Relaxed point defects in Zn2Ga2O5 (R3m)

Each is one defect in a periodic cell, named by the atoms that it adds and removes. Nearby atoms may have rearranged, and its site needn't be the most stable one. Unless it was free, the lattice is the bulk crystal's, which may come from another functional.

Li in place of one Zn atom (Ga38LiO95Zn37, charge -1), relaxed in r2SCAN:
171
Lattice="-3.1763 -7.3354 11.2117 -7.9408 -0.9169 -11.2117 4.7645 -6.4185 -11.2117" pbc="T T T"
Zn -3.177 -7.335 -22.374
O -3.178 -7.335 -19.797
O -4.746 -8.242 -17.732
O -1.61 -8.241 -17.733
O -3.177 -5.525 -17.733
Zn -4.744 -10.043 -17.051
Li -3.177 -7.336 -17.058
Zn -0.052 -7.339 -17.051
Zn -4.738 -4.627 -17.051
O -4.764 -10.099 -15.076
O -3.177 -7.336 -15.064
O 0.009 -7.328 -15.076
O -4.778 -4.58 -15.076
Ga -4.738 -8.238 -14.157
Ga -1.615 -8.237 -14.155
Ga -3.177 -5.533 -14.155
Ga -3.177 -11.005 -14.125
Ga -6.354 -5.501 -14.125
Ga 0.001 -5.502 -14.125
O -4.764 -11.926 -13.169
O -3.175 -9.189 -13.169
O -4.781 -6.412 -13.17
O -1.573 -6.409 -13.169
O 1.592 -6.416 -13.169
O -6.358 -3.667 -13.169
Zn -4.769 -11.923 -11.199
Zn -6.348 -9.172 -11.216
Zn -3.175 -9.17 -11.211
Zn -0.001 -9.162 -11.215
Zn -4.768 -6.42 -11.211
Zn -1.589 -6.415 -11.21
Zn 1.592 -6.42 -11.198
Zn -6.354 -3.663 -11.199
Zn -3.184 -3.67 -11.216
O -6.353 -12.821 -10.51
O -4.761 -10.082 -10.515
O -1.585 -10.082 -10.514
O -6.353 -7.341 -10.515
O -3.177 -7.335 -10.515
O -0.007 -7.333 -10.514
O 3.162 -7.342 -10.51
O -4.764 -4.59 -10.515
O -1.595 -4.582 -10.515
O -6.34 -1.841 -10.511
Ga -6.353 -12.845 -8.457
Ga -3.17 -12.833 -8.517
O -4.756 -11.92 -8.53
O -1.58 -11.913 -8.518
Ga -4.762 -10.091 -8.512
Ga -1.584 -10.081 -8.515
O -6.352 -9.176 -8.511
O -3.174 -9.169 -8.511
O 0.004 -9.164 -8.511
Ga -6.353 -7.343 -8.515
Ga -3.178 -7.336 -8.516
Ga 0 -7.329 -8.512
Ga 3.181 -7.331 -8.456
O -7.941 -6.43 -8.518
O -4.767 -6.422 -8.511
O -1.592 -6.415 -8.511
O 1.582 -6.41 -8.529
Ga -7.943 -4.593 -8.517
Ga -4.772 -4.586 -8.512
Ga -1.597 -4.581 -8.515
Ga 1.58 -4.579 -8.517
O -6.359 -3.676 -8.53
O -3.185 -3.665 -8.511
O -0.012 -3.662 -8.518
Ga -6.361 -1.83 -8.458
O -3.166 -12.83 -6.517
O -7.946 -10.098 -6.511
O -4.759 -10.097 -6.51
O -1.579 -10.081 -6.512
O 1.599 -10.085 -6.51
O -6.354 -7.347 -6.513
O -3.178 -7.336 -6.512
O 0.005 -7.325 -6.51
O -7.941 -4.599 -6.517
O -4.778 -4.586 -6.51
O -1.599 -4.579 -6.512
O 1.575 -4.578 -6.517
O -3.185 -1.824 -6.51
Zn -4.794 -11.961 -5.84
Zn -1.59 -11.918 -5.827
Zn -6.353 -9.187 -5.832
Zn -3.177 -9.175 -5.832
Zn 0.014 -9.161 -5.832
Zn -7.94 -6.42 -5.827
Zn -4.771 -6.417 -5.832
Zn -1.586 -6.415 -5.832
Zn 1.635 -6.423 -5.84
Zn -3.193 -3.659 -5.832
Zn -0.003 -3.669 -5.827
Zn -6.375 -3.624 -5.84
O -4.754 -11.915 -3.865
O -1.583 -11.916 -3.861
O 1.589 -11.925 -3.859
O -9.535 -9.168 -3.859
O -6.353 -9.17 -3.865
O -3.174 -9.167 -3.865
O -0.001 -9.168 -3.865
O -7.941 -6.426 -3.861
O -4.765 -6.423 -3.865
O -1.593 -6.417 -3.865
O 1.576 -6.411 -3.865
O -6.354 -3.681 -3.865
O -3.178 -3.668 -3.865
O -0.008 -3.665 -3.861
O -1.586 -0.913 -3.859
Ga 0.002 -12.836 -2.905
Ga -7.942 -10.095 -2.914
Ga -4.766 -10.094 -2.917
Ga -1.585 -10.085 -2.914
Ga 1.595 -10.083 -2.914
Ga -9.529 -7.339 -2.905
Ga -6.354 -7.341 -2.914
Ga -3.177 -7.336 -2.917
Ga 0.006 -7.334 -2.917
Ga -4.771 -4.581 -2.917
Ga -1.593 -4.583 -2.914
Ga -3.183 -1.83 -2.914
Ga -0.003 -1.833 -2.905
O -6.353 -11.008 -1.968
O -3.173 -10.996 -1.96
O 0.001 -10.999 -1.958
O -7.937 -8.257 -1.958
O -4.763 -8.254 -1.96
O -1.589 -8.251 -1.96
O 1.591 -8.252 -1.968
O -6.349 -5.51 -1.96
O -3.178 -5.504 -1.96
O -0.009 -5.503 -1.96
O -4.767 -2.75 -1.968
O -1.593 -2.753 -1.958
Zn -3.185 -10.999 0.004
Zn 0.004 -11.005 0.013
Zn -7.946 -8.255 0.013
Zn -4.768 -8.252 0.005
Zn -1.587 -8.254 0.005
Zn -6.347 -5.497 0.003
Zn -3.176 -5.499 0.005
Zn -0.001 -5.509 0.003
Zn -1.589 -2.744 0.013
O -1.598 -11.912 0.689
O -6.348 -9.174 0.694
O -3.178 -9.164 0.696
O 0.001 -9.162 0.694
O -7.931 -6.414 0.69
O -4.761 -6.419 0.697
O -1.592 -6.421 0.696
O -3.184 -3.669 0.694
O -0.002 -3.678 0.69
O -0.009 -11.002 2.681
Ga -6.358 -9.167 2.699
Ga -3.182 -9.166 2.698
Ga -0.001 -9.173 2.699
O -1.591 -8.256 2.697
O -7.938 -8.245 2.681
O -4.768 -8.248 2.698
Ga -4.761 -6.415 2.699
Ga -1.589 -6.423 2.698
O -3.173 -5.501 2.697
Ga -3.174 -3.665 2.699
O -1.586 -2.758 2.681
O -3.185 -9.167 4.7
O -4.759 -6.413 4.7
O -1.587 -6.427 4.7
Zn -1.588 -8.263 5.385
Zn -4.775 -8.248 5.385
Zn -3.168 -5.496 5.385
O -3.176 -7.336 9.269
